Relaxed structures from a DFT study of these cases:
- methoxo(methyl)bis(methylcyclopentadienyl)hafnium adsorbed on a full inhibitor layer of acetylacetone (enol) (bound by Hacac → C5H7O2* + ½ H2; 2.7 per nm²) on bare W(110)
- the reaction Hf(MeCp)2Me(OMe) → C14H19HfO* + H* (by C-H scission; Hf(MeCp)2Me(OMe) = methoxo(methyl)bis(methylcyclopentadienyl)hafnium) at a full inhibitor layer of acetylacetone (enol) (bound by Hacac → C5H7O2* + ½ H2; 2.7 per nm²) on bare W(110)
- the reaction Hf(MeCp)2Me(OMe) → Hf(MeCp)2(OMe)* + Me* (Hf(MeCp)2Me(OMe) = methoxo(methyl)bis(methylcyclopentadienyl)hafnium) at a full inhibitor layer of acetylacetone (enol) (bound by Hacac → C5H7O2* + ½ H2; 2.7 per nm²) on bare W(110)
- the reaction [C5H7O2]* + Hf(MeCp)2Me(OMe) → Me* + [C5H7O2]Hf(MeCp)2(OMe)* (Hf(MeCp)2Me(OMe) = methoxo(methyl)bis(methylcyclopentadienyl)hafnium) at a full inhibitor layer of acetylacetone (enol) (bound by Hacac → C5H7O2* + ½ H2; 2.7 per nm²) on bare W(110)
- methoxo(methyl)bis(methylcyclopentadienyl)hafnium adsorbed on a full inhibitor layer of acetylacetone (enol) (bound by Hacac → C5H7O2* + ½ H2; 2.7 per nm²), less one molecule per cell, on bare W(110)
- the reaction Hf(MeCp)2Me(OMe) → Hf(MeCp)2(OMe)* + Me* (Hf(MeCp)2Me(OMe) = methoxo(methyl)bis(methylcyclopentadienyl)hafnium) at a full inhibitor layer of acetylacetone (enol) (bound by Hacac → C5H7O2* + ½ H2; 2.7 per nm²), less one molecule per cell, on bare W(110)

They can include metastable forms and reference structures, such as a clean host or a free molecule. Learned potentials proposed many of the starting structures, and made any amorphous part.

A slab (C34H48HfO9W84), relaxed in r2SCAN+rVV10 with the first 42 atoms held:
176
Lattice="12.9382 0 0 -5.9863 11.47 0 0 0 30" pbc="T T F"
W 3.862 0.273 6
W 11.586 0.819 6
W 6.373 1.365 6
W 1.159 1.912 6
W 8.883 2.458 6
W 3.669 3.004 6
W -1.545 3.55 6
W 6.179 4.096 6
W 0.965 4.643 6
W 8.69 5.189 6
W 3.476 5.735 6
W -1.738 6.281 6
W 5.986 6.827 6
W 0.772 7.374 6
W 8.497 7.92 6
W 3.283 8.466 6
W -1.931 9.012 6
W 5.793 9.558 6
W 0.579 10.104 6
W -4.635 10.651 6
W 3.09 11.197 6
W 0 0 8.235
W 7.724 0.546 8.235
W 2.51 1.092 8.235
W 10.235 1.639 8.235
W 5.021 2.185 8.235
W -0.193 2.731 8.235
W 7.531 3.277 8.235
W 2.317 3.823 8.235
W 10.042 4.37 8.235
W 4.828 4.916 8.235
W -0.386 5.462 8.235
W 7.338 6.008 8.235
W 2.124 6.554 8.235
W -3.09 7.101 8.235
W 4.635 7.647 8.235
W -0.579 8.193 8.235
W 7.145 8.739 8.235
W 1.931 9.285 8.235
W -3.283 9.832 8.235
W 4.441 10.378 8.235
W -0.772 10.924 8.235
W 11.601 0.832 10.445
W 8.669 5.188 10.439
W 5.778 9.564 10.434
W 3.099 11.183 10.438
W 3.84 0.269 10.472
W 6.37 1.344 10.5
W 1.153 1.896 10.5
W 8.862 2.47 10.455
W 3.649 3.007 10.459
W -1.539 3.54 10.484
W 6.162 4.078 10.458
W 0.948 4.643 10.465
W 3.47 5.716 10.487
W -1.737 6.283 10.495
W 5.979 6.831 10.452
W 0.748 7.376 10.465
W 8.519 7.929 10.487
W 3.264 8.449 10.454
W -1.909 8.999 10.481
W 0.575 10.085 10.529
W -4.635 10.632 10.511
W 4.43 10.288 12.531
W 2.51 1.026 12.627
W 10.216 1.583 12.605
W 7.526 3.275 12.643
W -0.38 5.399 12.627
W 7.34 5.958 12.571
W 2.146 6.513 12.637
W 7.044 8.719 12.649
W 7.871 0.524 12.655
W 4.983 2.149 12.702
W -0.136 2.787 12.747
W 2.276 3.769 12.727
W 9.986 4.36 12.659
W 4.897 4.967 12.66
W -3.156 7.087 12.66
W 4.672 7.615 12.672
W 1.918 9.293 12.676
W -3.165 9.796 12.727
W -0.812 10.882 12.715
W 6.921 11.4 12.804
W -0.574 8.128 12.903
H 1.15 7.863 13.719
O 4.148 3.719 14.107
O 12.047 1.461 14.152
O 7.671 1.946 14.24
O 4.669 6.353 14.347
H -1.128 6.908 14.266
O -3.67 8.432 14.285
O 1.461 10.791 14.271
O -3.541 11.186 14.314
O -0.649 4.203 14.375
C 5.514 0.868 14.542
C 6.322 2.114 14.567
C 3.301 6.542 14.625
C 7.893 8.49 14.638
C 10.727 1.564 14.677
C 10.222 2.918 14.653
C -2.048 4.213 14.669
C 2.457 5.333 14.665
C 7.363 9.851 14.734
C 0.11 10.966 14.689
C -4.897 11.151 14.736
C 2.901 3.933 14.77
C -0.89 7.878 15.047
H 9.26 2.955 15.148
H 4.65 0.926 15.201
H 1.531 5.485 15.215
H -1.891 8.238 15.306
H 6.452 9.866 15.325
H 7.788 6.486 15.387
H 3.565 8.525 15.401
H 4.657 11.054 15.481
H 6.529 4.008 15.583
C 7.481 7.497 15.684
C 3.133 7.569 15.713
C 10.352 0.604 15.758
H 0.896 1.562 15.769
C 6.239 2.976 15.804
H 9.37 5.044 15.85
H -2.13 6.055 15.838
H 6.395 7.488 15.786
H 9.267 0.607 15.868
H 3.06 2.138 15.906
C -2.478 5.026 15.859
H 2.079 7.723 15.942
C 0.892 0.497 15.982
C 2.783 3.182 16.049
O -0.248 7.414 16.145
C -0.113 10.422 16.053
H 5.246 2.983 16.235
H 0.447 9.507 16.195
H -1.175 10.231 16.206
H 1.76 3.218 16.412
H -0.052 0.252 16.461
H 6.938 2.567 16.544
H 3.656 7.243 16.622
H 1.7 0.267 16.687
H 10.807 0.856 16.724
H 0.029 4.593 16.686
H 7.929 7.727 16.658
H 3.417 3.622 16.828
H -2.162 4.56 16.797
H 0.226 11.152 16.801
H -2.969 8.565 17.056
H 2.37 5.707 17.353
C 0.32 4.915 17.675
H 9.009 5.946 17.7
C 1.547 5.517 18.021
C -2.53 8.424 18.035
H 2.299 8.452 18.131
Hf -0.289 7.265 18.181
H -1.291 10.255 18.303
H 1.109 9.728 18.389
C 9.167 6.23 18.736
C 1.378 8.706 18.663
C -1.657 9.319 18.689
C -0.489 4.895 18.834
H -1.487 4.49 18.908
C -2.747 7.307 18.888
H 8.207 6.581 19.126
H 9.435 5.336 19.302
C 1.532 5.831 19.403
H 3.329 6.984 19.625
H 1.623 8.726 19.729
C 0.266 5.456 19.898
C -1.313 8.763 19.941
C -1.989 7.534 20.064
C 2.687 6.321 20.205
H 3.294 5.472 20.532
H -0.643 9.201 20.664
H -0.053 5.555 20.924
H -1.961 6.872 20.915
H 2.362 6.858 21.098

A slab (C34H48HfO9W84), relaxed in r2SCAN+rVV10 with the first 42 atoms held:
176
Lattice="12.9382 0 0 -5.9863 11.47 0 0 0 30" pbc="T T F"
W 3.862 0.273 6
W 11.586 0.819 6
W 6.373 1.365 6
W 1.159 1.912 6
W 8.883 2.458 6
W 3.669 3.004 6
W -1.545 3.55 6
W 6.179 4.096 6
W 0.965 4.643 6
W 8.69 5.189 6
W 3.476 5.735 6
W -1.738 6.281 6
W 5.986 6.827 6
W 0.772 7.374 6
W 8.497 7.92 6
W 3.283 8.466 6
W -1.931 9.012 6
W 5.793 9.558 6
W 0.579 10.104 6
W -4.635 10.651 6
W 3.09 11.197 6
W 0 0 8.235
W 7.724 0.546 8.235
W 2.51 1.092 8.235
W 10.235 1.639 8.235
W 5.021 2.185 8.235
W -0.193 2.731 8.235
W 7.531 3.277 8.235
W 2.317 3.823 8.235
W 10.042 4.37 8.235
W 4.828 4.916 8.235
W -0.386 5.462 8.235
W 7.338 6.008 8.235
W 2.124 6.554 8.235
W -3.09 7.101 8.235
W 4.635 7.647 8.235
W -0.579 8.193 8.235
W 7.145 8.739 8.235
W 1.931 9.285 8.235
W -3.283 9.832 8.235
W 4.441 10.378 8.235
W -0.772 10.924 8.235
W 11.608 0.827 10.448
W 8.67 5.187 10.44
W 5.784 9.562 10.436
W 3.104 11.182 10.432
W 3.837 0.273 10.46
W 6.368 1.347 10.496
W 1.15 1.898 10.499
W 8.862 2.47 10.45
W 3.645 3.011 10.464
W -1.526 3.551 10.515
W 6.157 4.07 10.466
W 0.939 4.643 10.483
W 3.464 5.716 10.499
W -1.74 6.266 10.505
W 5.977 6.826 10.454
W 0.745 7.364 10.469
W 8.518 7.924 10.479
W 3.265 8.448 10.454
W -1.912 8.999 10.462
W 0.586 10.104 10.496
W -4.631 10.631 10.508
W 4.444 10.29 12.53
W 2.506 1.036 12.61
W 10.203 1.576 12.588
W 7.54 3.267 12.621
W 7.342 5.949 12.576
W -3.155 7.082 12.635
W 7.064 8.696 12.643
W 7.86 0.521 12.657
W 4.979 2.131 12.742
W 2.253 3.78 12.715
W 9.983 4.356 12.696
W 4.901 4.966 12.668
W 2.138 6.531 12.661
W 4.673 7.618 12.676
W -0.579 8.142 12.702
W 1.919 9.304 12.659
W -3.156 9.788 12.729
W -0.815 10.889 12.671
W -0.14 2.8 12.773
W -0.42 5.472 12.791
W 6.932 11.382 12.827
H 1.143 7.941 13.692
O 4.169 3.713 14.11
O 12.076 1.43 14.16
O 7.603 1.93 14.23
O 4.658 6.351 14.346
O -3.56 8.41 14.305
O 1.513 10.755 14.292
O -3.617 11.161 14.272
O -0.662 4.099 14.436
C 5.511 0.744 14.596
C 10.74 1.48 14.646
C 6.254 2.022 14.607
C 10.186 2.816 14.576
C 3.286 6.52 14.634
C 7.995 8.408 14.633
C 0.134 10.849 14.632
C -2.07 4.113 14.715
C 2.46 5.301 14.692
H -1.115 8.207 14.659
C 2.911 3.908 14.751
C -0.926 7.083 14.791
C 7.402 9.72 14.792
C -4.948 11.056 14.772
H -1.94 6.709 14.95
H 9.224 2.828 15.072
H 4.638 0.76 15.245
H 7.928 6.349 15.242
H 1.539 5.446 15.252
H 3.553 8.489 15.446
H 6.486 9.68 15.372
H 4.718 10.981 15.483
H 6.402 3.922 15.615
C 7.592 7.331 15.605
C 10.379 0.527 15.737
H 3.016 2.036 15.742
H 6.507 7.294 15.701
C 3.12 7.526 15.739
H 9.293 0.502 15.836
C 6.171 2.877 15.845
H 0.8 1.44 15.856
H 0.272 9.132 15.904
C -0.175 10.123 15.893
C 0.861 0.372 16.04
C 2.745 3.068 15.964
O -0.195 6.924 15.973
H 2.068 7.674 15.97
H -1.255 10.038 16.013
C 10.482 4.678 16.058
H 9.409 4.881 16.053
H 5.193 2.833 16.31
H 1.711 3.083 16.287
H -1.932 5.587 16.316
H 12.89 0.065 16.552
H 6.912 2.503 16.562
H 3.64 7.178 16.642
H 8.035 7.501 16.593
H -2.676 8.405 16.577
H 1.707 0.167 16.707
H 10.82 0.808 16.701
H 0.231 10.689 16.74
H 3.353 3.43 16.802
H 10.679 3.942 16.846
H 0.08 4.217 16.758
H 2.396 5.412 17.407
C -2.441 8.206 17.615
C 0.349 4.601 17.731
H 9.526 6.225 17.972
Hf -0.317 6.966 18.005
C 1.557 5.252 18.064
H 2.258 8.204 18.197
H 1.045 9.476 18.159
H -1.248 9.973 18.247
C -2.806 7.038 18.339
C 1.262 8.483 18.55
C -1.693 9.023 18.483
H -1.495 4.256 18.925
C -0.498 4.663 18.859
C 1.488 5.676 19.414
H 3.277 6.849 19.61
H 1.329 8.587 19.638
C -2.33 7.163 19.668
C -1.604 8.369 19.736
C 0.21 5.328 19.895
C 2.606 6.243 20.218
H -2.634 5.218 20.567
H 3.195 5.429 20.649
H -1.091 8.744 20.61
C -2.684 6.279 20.816
H -0.147 5.512 20.896
H 2.242 6.86 21.04
H 9.227 6.486 21.129
H -2.041 6.462 21.676

A slab (C20H28O8W84), relaxed in r2SCAN+rVV10 with the first 42 atoms held:
140
Lattice="12.9382 0 0 -5.9863 11.47 0 0 0 25" pbc="T T F"
W 3.862 0.273 6
W 11.586 0.819 6
W 6.373 1.365 6
W 1.159 1.912 6
W 8.883 2.458 6
W 3.669 3.004 6
W -1.545 3.55 6
W 6.179 4.096 6
W 0.965 4.643 6
W 8.69 5.189 6
W 3.476 5.735 6
W -1.738 6.281 6
W 5.986 6.827 6
W 0.772 7.374 6
W 8.497 7.92 6
W 3.283 8.466 6
W -1.931 9.012 6
W 5.793 9.558 6
W 0.579 10.104 6
W -4.635 10.651 6
W 3.09 11.197 6
W 0 0 8.235
W 7.724 0.546 8.235
W 2.51 1.092 8.235
W 10.235 1.639 8.235
W 5.021 2.185 8.235
W -0.193 2.731 8.235
W 7.531 3.277 8.235
W 2.317 3.823 8.235
W 10.042 4.37 8.235
W 4.828 4.916 8.235
W -0.386 5.462 8.235
W 7.338 6.008 8.235
W 2.124 6.554 8.235
W -3.09 7.101 8.235
W 4.635 7.647 8.235
W -0.579 8.193 8.235
W 7.145 8.739 8.235
W 1.931 9.285 8.235
W -3.283 9.832 8.235
W 4.441 10.378 8.235
W -0.772 10.924 8.235
W 8.669 5.19 10.444
W 0.753 7.373 10.432
W -1.921 8.997 10.449
W 5.782 9.562 10.439
W 3.84 0.277 10.465
W 11.6 0.827 10.451
W 6.367 1.347 10.515
W 1.153 1.894 10.501
W 8.861 2.457 10.465
W 3.655 3.008 10.47
W -1.541 3.53 10.497
W 6.163 4.063 10.491
W 0.945 4.642 10.464
W 3.475 5.715 10.51
W -1.753 6.258 10.463
W 5.98 6.82 10.467
W 8.516 7.923 10.491
W 3.267 8.443 10.459
W 0.598 10.116 10.483
W -4.637 10.631 10.519
W 3.102 11.188 10.451
W 4.439 10.299 12.531
W 2.518 1.034 12.621
W 7.558 3.255 12.635
W -0.387 5.466 12.627
W 7.357 5.964 12.589
W 2.065 6.57 12.644
W -0.572 8.145 12.561
W -0.812 10.889 12.648
W 7.864 0.513 12.705
W 10.21 1.597 12.656
W -0.133 2.775 12.73
W 2.268 3.786 12.714
W 9.982 4.362 12.674
W 4.916 4.952 12.715
W -3.095 7.092 12.678
W 4.671 7.618 12.678
W 7.052 8.693 12.657
W 1.892 9.278 12.673
W -3.161 9.788 12.729
W 4.98 2.106 12.807
W 6.907 11.384 12.829
O 11.991 1.488 14.144
O 4.124 3.725 14.156
O 7.511 1.904 14.251
O -0.612 4.194 14.291
O 4.542 6.385 14.342
O -3.54 8.424 14.315
O 1.491 10.649 14.317
O -3.61 11.171 14.272
C 2.362 5.314 14.616
C 3.161 6.555 14.627
C 8.015 8.427 14.648
C 5.509 0.576 14.74
C 10.693 1.634 14.731
C 6.158 1.9 14.694
C 10.234 3.009 14.739
C -1.984 4.276 14.685
C 0.108 10.707 14.651
C 2.844 3.931 14.766
C 7.411 9.739 14.797
C -4.951 11.084 14.755
H 9.276 3.09 15.245
H 1.424 5.419 15.159
H 4.592 0.571 15.325
H 7.915 6.366 15.264
H -0.023 8.686 15.367
H 6.496 9.698 15.381
H 4.633 11.124 15.522
H -1.78 6.216 15.582
C 7.639 7.361 15.641
H 3.416 8.459 15.592
H 6.299 3.795 15.705
C -0.288 9.698 15.694
C 10.33 0.671 15.811
H 0.872 1.498 15.782
C -2.143 5.218 15.846
H 6.562 7.363 15.812
C 2.974 7.48 15.8
H 9.246 0.675 15.931
C 6.077 2.748 15.934
H -1.366 9.725 15.859
C 0.857 0.434 15.999
H 2.939 2.204 16.028
H 1.914 7.624 16.008
C 2.668 3.258 16.082
H 9.746 5.299 16.128
H 5.099 2.696 16.399
H 1.623 3.334 16.383
H -0.091 0.199 16.479
H 8.161 7.516 16.594
H 0.229 9.9 16.642
H 1.662 0.198 16.706
H 6.818 2.381 16.655
H -1.577 4.853 16.714
H 3.455 7.058 16.692
H 10.794 0.92 16.773
H 3.276 3.748 16.853

A slab (C34H48HfO9W84), relaxed in r2SCAN+rVV10 with the first 42 atoms held:
176
Lattice="12.9382 0 0 -5.9863 11.47 0 0 0 30" pbc="T T F"
W 3.862 0.273 6
W 11.586 0.819 6
W 6.373 1.365 6
W 1.159 1.912 6
W 8.883 2.458 6
W 3.669 3.004 6
W -1.545 3.55 6
W 6.179 4.096 6
W 0.965 4.643 6
W 8.69 5.189 6
W 3.476 5.735 6
W -1.738 6.281 6
W 5.986 6.827 6
W 0.772 7.374 6
W 8.497 7.92 6
W 3.283 8.466 6
W -1.931 9.012 6
W 5.793 9.558 6
W 0.579 10.104 6
W -4.635 10.651 6
W 3.09 11.197 6
W 0 0 8.235
W 7.724 0.546 8.235
W 2.51 1.092 8.235
W 10.235 1.639 8.235
W 5.021 2.185 8.235
W -0.193 2.731 8.235
W 7.531 3.277 8.235
W 2.317 3.823 8.235
W 10.042 4.37 8.235
W 4.828 4.916 8.235
W -0.386 5.462 8.235
W 7.338 6.008 8.235
W 2.124 6.554 8.235
W -3.09 7.101 8.235
W 4.635 7.647 8.235
W -0.579 8.193 8.235
W 7.145 8.739 8.235
W 1.931 9.285 8.235
W -3.283 9.832 8.235
W 4.441 10.378 8.235
W -0.772 10.924 8.235
W 0.75 7.372 10.441
W 5.787 9.56 10.423
W 3.845 0.283 10.459
W 11.583 0.817 10.466
W 6.37 1.353 10.502
W 1.153 1.893 10.473
W 8.883 2.47 10.506
W 3.657 3.015 10.469
W -1.552 3.535 10.506
W 6.159 4.066 10.483
W 0.94 4.648 10.464
W 8.67 5.184 10.454
W 3.474 5.728 10.504
W -1.755 6.255 10.475
W 5.981 6.824 10.457
W 8.516 7.923 10.485
W 3.274 8.459 10.463
W -1.924 8.999 10.451
W 0.597 10.109 10.472
W -4.63 10.634 10.501
W 3.109 11.205 10.47
W 2.515 1.06 12.617
W 7.53 3.242 12.635
W 7.357 5.968 12.581
W -0.577 8.138 12.568
W 7.064 8.675 12.638
W 4.447 10.35 12.575
W -0.809 10.884 12.636
W 7.806 0.548 12.655
W -0.169 2.693 12.655
W 2.263 3.794 12.659
W 9.995 4.395 12.736
W 4.925 4.949 12.697
W -0.395 5.447 12.656
W 2.074 6.582 12.651
W -3.113 7.1 12.673
W 4.678 7.644 12.667
W 1.885 9.299 12.662
W -3.167 9.804 12.746
W -5.966 11.433 12.718
W 10.346 1.585 12.823
W 4.985 2.11 12.804
O 4.213 3.724 14.174
H 9.185 3.652 14.228
O 7.55 1.899 14.305
O -0.34 4.034 14.338
O 4.556 6.398 14.321
O -3.571 8.467 14.325
O 1.517 10.63 14.316
O -3.717 11.225 14.26
C 10.334 0.14 14.555
C 10.283 3.166 14.628
C -1.668 4.398 14.584
C 2.407 5.278 14.603
C 3.172 6.537 14.616
H 4.271 10.469 14.586
C 0.132 10.67 14.629
C 5.528 0.532 14.733
C 6.173 1.864 14.688
C 2.908 3.901 14.705
C 7.986 8.483 14.667
C -5.084 11.148 14.721
C 7.343 9.773 14.754
H 9.435 0.413 15.104
H 11.204 0.386 15.156
H 1.47 5.354 15.15
H 4.615 0.525 15.324
H 7.906 6.443 15.304
H -0.027 8.626 15.268
H 6.392 9.704 15.276
H -0.929 6.211 15.404
H 3.383 8.437 15.594
C -0.282 9.628 15.636
C -1.678 5.46 15.671
H -2.631 5.981 15.731
C 7.616 7.433 15.675
H 0.686 1.544 15.761
H 6.217 3.72 15.795
C 2.971 7.445 15.799
H 6.537 7.418 15.838
H -1.361 9.663 15.798
H 2.885 2.105 15.872
C 5.987 2.663 15.948
H 8.49 4.67 15.892
C 0.702 0.48 15.977
C 9.834 2.993 16.001
C 2.633 3.163 15.963
H 1.908 7.562 16.016
H 1.57 3.251 16.163
H 4.968 2.584 16.311
H 12.691 0.22 16.45
H 2.173 11.208 16.487
C 8.904 3.982 16.622
H 8.132 7.606 16.632
H 0.237 9.772 16.593
H 1.504 0.268 16.699
H 6.648 2.25 16.721
H -1.415 5.053 16.654
H 3.471 7.036 16.688
O 10.271 2.066 16.789
H 3.176 3.599 16.813
H 4.709 10.406 16.838
H -0.435 3.022 17.109
H 8.101 3.444 17.113
H 9.43 4.548 17.399
C 2.634 10.971 17.436
C 3.976 10.529 17.62
H 0.939 2.648 18.14
C -0.029 3.147 18.115
H 6.164 0.528 18.188
H 0.134 4.212 18.281
Hf 9.817 1.307 18.696
C 1.996 10.988 18.695
H 7.03 3.97 18.955
C 4.174 10.303 18.992
H -0.042 10.429 18.962
C 0.571 11.335 18.958
O 8.198 2.297 19.07
C -0.916 2.573 19.162
H -0.12 0.51 19.367
H 5.089 9.967 19.454
C 12.111 1.262 19.689
C 7.541 3.349 19.7
H 10.665 4.253 19.683
C 2.962 10.623 19.664
H 6.44 0.355 19.925
C 10.99 3.238 19.864
H 8.235 3.993 20.255
H 6.785 2.969 20.396
H 2.785 10.557 20.729
C 11.18 1.144 20.756
C 10.485 2.364 20.859
H 11.034 0.276 21.38
H 9.691 2.583 21.557

A slab (C34H48HfO9W84), relaxed in r2SCAN+rVV10 with the first 42 atoms held:
176
Lattice="12.9382 0 0 -5.9863 11.47 0 0 0 30" pbc="T T F"
W 3.862 0.273 6
W 11.586 0.819 6
W 6.373 1.365 6
W 1.159 1.912 6
W 8.883 2.458 6
W 3.669 3.004 6
W -1.545 3.55 6
W 6.179 4.096 6
W 0.965 4.643 6
W 8.69 5.189 6
W 3.476 5.735 6
W -1.738 6.281 6
W 5.986 6.827 6
W 0.772 7.374 6
W 8.497 7.92 6
W 3.283 8.466 6
W -1.931 9.012 6
W 5.793 9.558 6
W 0.579 10.104 6
W -4.635 10.651 6
W 3.09 11.197 6
W 0 0 8.235
W 7.724 0.546 8.235
W 2.51 1.092 8.235
W 10.235 1.639 8.235
W 5.021 2.185 8.235
W -0.193 2.731 8.235
W 7.531 3.277 8.235
W 2.317 3.823 8.235
W 10.042 4.37 8.235
W 4.828 4.916 8.235
W -0.386 5.462 8.235
W 7.338 6.008 8.235
W 2.124 6.554 8.235
W -3.09 7.101 8.235
W 4.635 7.647 8.235
W -0.579 8.193 8.235
W 7.145 8.739 8.235
W 1.931 9.285 8.235
W -3.283 9.832 8.235
W 4.441 10.378 8.235
W -0.772 10.924 8.235
W 3.662 3.017 10.446
W 0.748 7.368 10.444
W -1.927 9 10.441
W 5.786 9.563 10.443
W 3.843 0.283 10.454
W 11.587 0.82 10.47
W 6.37 1.346 10.524
W 1.147 1.903 10.48
W 8.885 2.458 10.489
W -1.54 3.549 10.489
W 6.165 4.064 10.494
W 0.948 4.65 10.466
W 8.679 5.178 10.467
W 3.48 5.729 10.502
W -1.757 6.262 10.461
W 5.987 6.82 10.463
W 8.511 7.919 10.485
W 3.275 8.458 10.469
W 0.595 10.114 10.49
W -4.634 10.634 10.488
W 3.1 11.186 10.465
W 2.495 1.094 12.586
W 7.564 3.245 12.631
W 2.284 3.797 12.649
W 7.351 5.96 12.605
W 2.08 6.592 12.649
W -3.112 7.106 12.633
W -0.579 8.149 12.56
W 7.057 8.647 12.645
W 4.433 10.353 12.598
W 7.82 0.539 12.697
W 10.307 1.576 12.684
W -0.203 2.7 12.678
W 10.02 4.326 12.735
W 4.903 4.967 12.702
W -0.426 5.451 12.695
W 4.665 7.653 12.682
W 1.88 9.289 12.679
W -3.199 9.797 12.733
W -0.848 10.875 12.65
W -5.958 11.437 12.746
W 4.937 2.111 12.808
O 4.086 3.738 14.132
O -3.978 11.19 14.126
O 7.395 1.907 14.255
O 4.568 6.408 14.348
O -3.551 8.445 14.32
O 1.441 10.643 14.311
O -0.213 4.126 14.363
C 10.187 0.28 14.568
C -1.455 4.765 14.607
C 5.435 0.526 14.747
C 6.037 1.87 14.703
C 2.799 3.946 14.713
H 9.344 4.116 14.677
C 2.387 5.35 14.651
C 3.193 6.563 14.654
C 8.023 8.364 14.692
H 4.432 10.645 14.679
C 0.066 10.678 14.658
C 7.293 9.59 14.818
C -5.269 11.009 14.771
C 10.398 3.846 15.002
H 9.243 0.375 15.106
H 10.994 0.77 15.121
H 1.446 5.474 15.175
H 4.516 0.496 15.329
H 8.116 6.287 15.274
H -0.444 6.567 15.291
H 6.35 9.446 15.339
H 0.033 8.67 15.388
C -1.294 5.933 15.564
H -2.187 6.562 15.552
H 3.426 8.493 15.584
C 7.733 7.243 15.655
C -0.288 9.665 15.711
H 2.757 2.085 15.754
H 6.205 3.718 15.798
H 6.658 7.141 15.812
C 3.002 7.51 15.81
H 0.498 1.376 15.891
C 2.489 3.131 15.917
H -1.366 9.636 15.875
C 5.875 2.687 15.956
H 8.344 2.696 15.985
H 1.941 7.641 16.024
C 0.595 0.304 16.053
H 1.414 3.182 16.092
C 10.365 3.251 16.247
H 4.837 2.708 16.265
H -1.14 5.544 16.57
H 8.222 7.436 16.622
H 6.656 11.425 16.572
H 1.458 0.108 16.706
H 3.493 7.11 16.708
H 0.22 9.899 16.658
H 6.454 2.243 16.773
C 9.103 2.653 16.753
H 3.004 3.507 16.811
H 9.234 1.605 17.029
O -1.538 3.295 17.072
H 0.81 4.955 17.305
H 8.772 3.194 17.645
H 10.96 0.533 17.684
H -0.354 7.411 17.985
C 0.646 4.822 18.362
H -1.899 6.687 18.396
C 11.162 0.823 18.704
H 1.872 3.014 18.814
C -0.894 6.886 18.774
H 0.428 0.554 18.868
Hf -1.237 3.264 19.094
C 1.192 3.781 19.154
C -0.167 5.641 19.177
C 12.433 0.849 19.321
H 8.813 5.797 19.313
H 9.159 1.438 19.452
C 10.212 1.292 19.634
O 10.104 4.233 19.588
H -0.989 7.561 19.626
C 9.357 5.281 20.112
C 0.733 3.972 20.481
C -0.118 5.096 20.487
C -0.687 1.32 20.644
H -2.946 6.017 20.62
C 10.881 1.606 20.845
H 8.621 4.908 20.834
H 1.007 3.386 21.341
H -0.637 5.493 21.348
H 0.086 1.419 21.39
H 9.361 2.702 21.877
C 10.246 2.106 22.1
H 9.936 1.274 22.738
H 10.935 2.724 22.68
